Relaxed structures from a DFT study of CH3CH2CH2CH adsorbed on Ru(0001)

They can include metastable forms and reference structures, such as a clean host or a free molecule. Learned potentials proposed many of the starting structures, and made any amorphous part.

A slab (C4H8Ru64), relaxed in rev-vdW-DF2 with the first 32 atoms held:
76
Lattice="10.8425 0 0 -5.4212 9.3898 0 0 0 25" pbc="T T F"
Ru 0 1.565 6
Ru 2.711 1.565 6
Ru 5.421 1.565 6
Ru 8.132 1.565 6
Ru -1.355 3.912 6
Ru 1.355 3.912 6
Ru 4.066 3.912 6
Ru 6.777 3.912 6
Ru -2.711 6.26 6
Ru 0 6.26 6
Ru 2.711 6.26 6
Ru 5.421 6.26 6
Ru -4.066 8.607 6
Ru -1.355 8.607 6
Ru 1.355 8.607 6
Ru 4.066 8.607 6
Ru 1.355 0.783 8.138
Ru 4.066 0.783 8.138
Ru 6.777 0.783 8.138
Ru 9.487 0.783 8.138
Ru 0 3.13 8.138
Ru 2.711 3.13 8.138
Ru 5.421 3.13 8.138
Ru 8.132 3.13 8.138
Ru -1.355 5.477 8.138
Ru 1.355 5.477 8.138
Ru 4.066 5.477 8.138
Ru 6.777 5.477 8.138
Ru -2.711 7.825 8.138
Ru 0 7.825 8.138
Ru 2.711 7.825 8.138
Ru 5.421 7.825 8.138
Ru 0.02 1.568 10.236
Ru 2.709 1.563 10.277
Ru 5.431 1.559 10.274
Ru 8.13 1.557 10.274
Ru -1.341 3.901 10.266
Ru 1.358 3.904 10.27
Ru 4.081 3.912 10.27
Ru 6.776 3.913 10.273
Ru -2.705 6.253 10.27
Ru 0.004 6.254 10.267
Ru 2.717 6.259 10.274
Ru 5.429 6.251 10.271
Ru -4.064 8.612 10.27
Ru -1.352 8.602 10.269
Ru 1.36 8.602 10.268
Ru 4.066 8.6 10.272
Ru 4.056 0.782 12.333
Ru 6.77 0.776 12.333
Ru 5.424 3.117 12.334
Ru 8.1 3.144 12.33
Ru 2.749 3.151 12.329
Ru -1.343 5.451 12.333
Ru 1.351 5.466 12.334
Ru 4.064 5.48 12.332
Ru 6.789 5.485 12.333
Ru -2.722 7.844 12.334
Ru -0.002 7.82 12.331
Ru 2.708 7.816 12.332
Ru 5.421 7.779 12.329
Ru 1.395 0.748 12.415
Ru 9.481 0.777 12.35
Ru -0.002 3.18 12.408
C 0.069 1.605 13.769
H 9.854 0.997 14.047
H 8.531 2.636 15.076
C 0.504 1.878 15.207
H 1.564 2.178 15.195
H -0.186 3.921 15.376
H 0.442 0.935 15.784
C -0.319 2.97 15.921
C 9.037 2.657 16.058
H 8.869 1.678 16.536
H 8.528 3.422 16.662
H 0.125 3.112 16.921

A slab (C4H8Ru64), relaxed in rev-vdW-DF2 with the first 32 atoms held:
76
Lattice="10.8425 0 0 -5.4212 9.3898 0 0 0 25" pbc="T T F"
Ru 0 1.565 6
Ru 2.711 1.565 6
Ru 5.421 1.565 6
Ru 8.132 1.565 6
Ru -1.355 3.912 6
Ru 1.355 3.912 6
Ru 4.066 3.912 6
Ru 6.777 3.912 6
Ru -2.711 6.26 6
Ru 0 6.26 6
Ru 2.711 6.26 6
Ru 5.421 6.26 6
Ru -4.066 8.607 6
Ru -1.355 8.607 6
Ru 1.355 8.607 6
Ru 4.066 8.607 6
Ru 1.355 0.783 8.138
Ru 4.066 0.783 8.138
Ru 6.777 0.783 8.138
Ru 9.487 0.783 8.138
Ru 0 3.13 8.138
Ru 2.711 3.13 8.138
Ru 5.421 3.13 8.138
Ru 8.132 3.13 8.138
Ru -1.355 5.477 8.138
Ru 1.355 5.477 8.138
Ru 4.066 5.477 8.138
Ru 6.777 5.477 8.138
Ru -2.711 7.825 8.138
Ru 0 7.825 8.138
Ru 2.711 7.825 8.138
Ru 5.421 7.825 8.138
Ru 0.007 1.57 10.234
Ru 2.716 1.561 10.273
Ru 5.428 1.557 10.277
Ru 8.141 1.559 10.284
Ru -1.337 3.901 10.271
Ru 1.356 3.905 10.261
Ru 4.082 3.911 10.271
Ru 6.777 3.909 10.273
Ru -2.705 6.255 10.27
Ru 0.005 6.254 10.266
Ru 2.715 6.26 10.273
Ru 5.428 6.256 10.271
Ru -4.058 8.607 10.281
Ru -1.349 8.6 10.266
Ru 1.365 8.603 10.263
Ru 4.073 8.605 10.276
Ru 4.066 0.781 12.326
Ru 6.748 0.776 12.328
Ru 5.426 3.116 12.333
Ru 2.753 3.156 12.322
Ru 8.094 3.156 12.329
Ru -1.345 5.465 12.332
Ru 1.343 5.458 12.335
Ru 4.065 5.483 12.329
Ru 6.785 5.485 12.328
Ru -2.707 7.816 12.332
Ru 0.003 7.823 12.33
Ru 2.705 7.8 12.33
Ru 5.426 7.77 12.33
Ru 1.39 0.748 12.365
Ru 9.44 0.736 12.436
Ru 0.012 3.213 12.411
C -0.002 1.657 13.73
H 1.068 1.278 14.116
H 8.94 0.604 14.234
C 9.811 1.257 14.746
H 8.694 3.103 14.7
H 10.212 0.509 15.451
C 9.043 2.368 15.461
H 7.134 1.339 15.605
H -1.091 2.925 16.098
C 7.859 1.846 16.264
H 7.332 2.669 16.766
H 8.18 1.127 17.033

A slab (C4H8Ru64), relaxed in rev-vdW-DF2 with the first 32 atoms held:
76
Lattice="10.8425 0 0 -5.4212 9.3898 0 0 0 25" pbc="T T F"
Ru 0 1.565 6
Ru 2.711 1.565 6
Ru 5.421 1.565 6
Ru 8.132 1.565 6
Ru -1.355 3.912 6
Ru 1.355 3.912 6
Ru 4.066 3.912 6
Ru 6.777 3.912 6
Ru -2.711 6.26 6
Ru 0 6.26 6
Ru 2.711 6.26 6
Ru 5.421 6.26 6
Ru -4.066 8.607 6
Ru -1.355 8.607 6
Ru 1.355 8.607 6
Ru 4.066 8.607 6
Ru 1.355 0.783 8.138
Ru 4.066 0.783 8.138
Ru 6.777 0.783 8.138
Ru 9.487 0.783 8.138
Ru 0 3.13 8.138
Ru 2.711 3.13 8.138
Ru 5.421 3.13 8.138
Ru 8.132 3.13 8.138
Ru -1.355 5.477 8.138
Ru 1.355 5.477 8.138
Ru 4.066 5.477 8.138
Ru 6.777 5.477 8.138
Ru -2.711 7.825 8.138
Ru 0 7.825 8.138
Ru 2.711 7.825 8.138
Ru 5.421 7.825 8.138
Ru 2.727 1.555 10.235
Ru 0.01 1.56 10.281
Ru 5.42 1.562 10.263
Ru 8.144 1.559 10.274
Ru -1.35 3.909 10.272
Ru 1.366 3.909 10.277
Ru 4.071 3.911 10.27
Ru 6.789 3.913 10.27
Ru -2.706 6.253 10.272
Ru 0.007 6.253 10.27
Ru 2.714 6.256 10.264
Ru 5.423 6.258 10.277
Ru -4.062 8.607 10.284
Ru -1.354 8.616 10.273
Ru 1.359 8.603 10.266
Ru 4.073 8.608 10.262
Ru 6.756 0.777 12.332
Ru 9.471 0.783 12.331
Ru 5.468 3.15 12.322
Ru 8.136 3.119 12.33
Ru -0.037 3.155 12.329
Ru -1.344 5.477 12.328
Ru 1.354 5.479 12.332
Ru 4.065 5.475 12.327
Ru 6.773 5.481 12.331
Ru -2.705 7.769 12.332
Ru -0.005 7.835 12.331
Ru 2.712 7.824 12.329
Ru 5.405 7.798 12.328
Ru 4.143 0.747 12.406
Ru 1.294 0.759 12.443
Ru 2.701 3.178 12.367
C 2.793 1.521 13.724
H 3.009 2.638 14.11
H 0.97 0.375 14.27
H -2.515 8.287 14.75
C 1.953 0.835 14.765
H 1.51 1.567 15.462
C -2.832 9.044 15.501
H 4.579 0.504 15.695
H -3.6 8.555 16.124
C 3.793 0.076 16.336
H -1.202 8.604 16.868
H 3.511 0.832 17.086

A slab (C4H8Ru64), relaxed in rev-vdW-DF2 with the first 32 atoms held:
76
Lattice="10.8425 0 0 -5.4212 9.3898 0 0 0 25" pbc="T T F"
Ru 0 1.565 6
Ru 2.711 1.565 6
Ru 5.421 1.565 6
Ru 8.132 1.565 6
Ru -1.355 3.912 6
Ru 1.355 3.912 6
Ru 4.066 3.912 6
Ru 6.777 3.912 6
Ru -2.711 6.26 6
Ru 0 6.26 6
Ru 2.711 6.26 6
Ru 5.421 6.26 6
Ru -4.066 8.607 6
Ru -1.355 8.607 6
Ru 1.355 8.607 6
Ru 4.066 8.607 6
Ru 1.355 0.783 8.138
Ru 4.066 0.783 8.138
Ru 6.777 0.783 8.138
Ru 9.487 0.783 8.138
Ru 0 3.13 8.138
Ru 2.711 3.13 8.138
Ru 5.421 3.13 8.138
Ru 8.132 3.13 8.138
Ru -1.355 5.477 8.138
Ru 1.355 5.477 8.138
Ru 4.066 5.477 8.138
Ru 6.777 5.477 8.138
Ru -2.711 7.825 8.138
Ru 0 7.825 8.138
Ru 2.711 7.825 8.138
Ru 5.421 7.825 8.138
Ru -1.336 8.61 10.236
Ru 0 1.567 10.271
Ru 2.727 1.552 10.268
Ru 5.422 1.555 10.274
Ru 8.146 1.565 10.27
Ru -1.347 3.904 10.272
Ru 1.361 3.906 10.269
Ru 4.07 3.906 10.268
Ru 6.783 3.911 10.274
Ru -2.71 6.253 10.273
Ru 0.002 6.265 10.269
Ru 2.714 6.255 10.268
Ru 5.427 6.255 10.267
Ru -4.067 8.6 10.272
Ru 1.353 8.606 10.277
Ru 4.076 8.601 10.273
Ru 1.322 0.799 12.326
Ru 6.816 0.805 12.329
Ru 9.491 0.77 12.333
Ru 0.015 3.136 12.333
Ru 2.722 3.103 12.334
Ru 5.417 3.119 12.335
Ru 8.129 3.132 12.332
Ru -1.357 5.431 12.331
Ru 1.349 5.496 12.331
Ru 4.064 5.474 12.331
Ru 6.773 5.468 12.332
Ru 2.699 7.824 12.332
Ru 5.416 7.822 12.332
Ru 4.065 0.837 12.417
Ru -2.722 7.819 12.355
Ru 0.039 7.791 12.413
C -1.29 8.633 13.76
H -2.392 8.077 14.044
H -0.93 6.013 14.998
C -0.875 8.899 15.21
H 0.217 9.057 15.235
H 4.086 0.464 15.525
H 0.482 6.538 15.934
C -0.616 6.449 15.963
H -2.377 7.689 16.193
C -1.278 7.801 16.209
H -0.883 5.727 16.748
H -1.021 8.162 17.218

A slab (C4H8Ru64), relaxed in rev-vdW-DF2 with the first 32 atoms held:
76
Lattice="10.8425 0 0 -5.4212 9.3898 0 0 0 25" pbc="T T F"
Ru 0 1.565 6
Ru 2.711 1.565 6
Ru 5.421 1.565 6
Ru 8.132 1.565 6
Ru -1.355 3.912 6
Ru 1.355 3.912 6
Ru 4.066 3.912 6
Ru 6.777 3.912 6
Ru -2.711 6.26 6
Ru 0 6.26 6
Ru 2.711 6.26 6
Ru 5.421 6.26 6
Ru -4.066 8.607 6
Ru -1.355 8.607 6
Ru 1.355 8.607 6
Ru 4.066 8.607 6
Ru 1.355 0.783 8.138
Ru 4.066 0.783 8.138
Ru 6.777 0.783 8.138
Ru 9.487 0.783 8.138
Ru 0 3.13 8.138
Ru 2.711 3.13 8.138
Ru 5.421 3.13 8.138
Ru 8.132 3.13 8.138
Ru -1.355 5.477 8.138
Ru 1.355 5.477 8.138
Ru 4.066 5.477 8.138
Ru 6.777 5.477 8.138
Ru -2.711 7.825 8.138
Ru 0 7.825 8.138
Ru 2.711 7.825 8.138
Ru 5.421 7.825 8.138
Ru 2.729 1.555 10.235
Ru 0.01 1.56 10.281
Ru 5.418 1.561 10.268
Ru 8.143 1.559 10.275
Ru -1.35 3.908 10.272
Ru 1.365 3.911 10.276
Ru 4.072 3.912 10.268
Ru 6.789 3.912 10.27
Ru -2.705 6.253 10.269
Ru 0.007 6.255 10.271
Ru 2.714 6.257 10.264
Ru 5.423 6.258 10.277
Ru -4.061 8.606 10.28
Ru -1.356 8.617 10.273
Ru 1.359 8.604 10.267
Ru 4.072 8.608 10.262
Ru 6.758 0.777 12.334
Ru 9.471 0.783 12.332
Ru 5.469 3.149 12.324
Ru 8.136 3.119 12.331
Ru -0.036 3.153 12.331
Ru -1.345 5.48 12.328
Ru 1.355 5.483 12.332
Ru 4.067 5.476 12.327
Ru 6.775 5.484 12.33
Ru -2.705 7.766 12.325
Ru -0.012 7.84 12.333
Ru 2.713 7.825 12.329
Ru 5.408 7.8 12.327
Ru 4.134 0.747 12.421
Ru 1.301 0.758 12.435
Ru 2.7 3.19 12.363
C 2.783 1.559 13.723
H 3.022 2.674 14.11
H 1.044 0.274 14.235
C 1.904 0.922 14.76
H 0.764 2.707 15.13
H 2.428 0.103 15.282
C 1.17 1.861 15.715
H 10.123 0.784 15.777
H 1.911 2.286 16.415
C 0.047 1.162 16.474
H 0.426 0.306 17.054
H -0.448 1.852 17.171
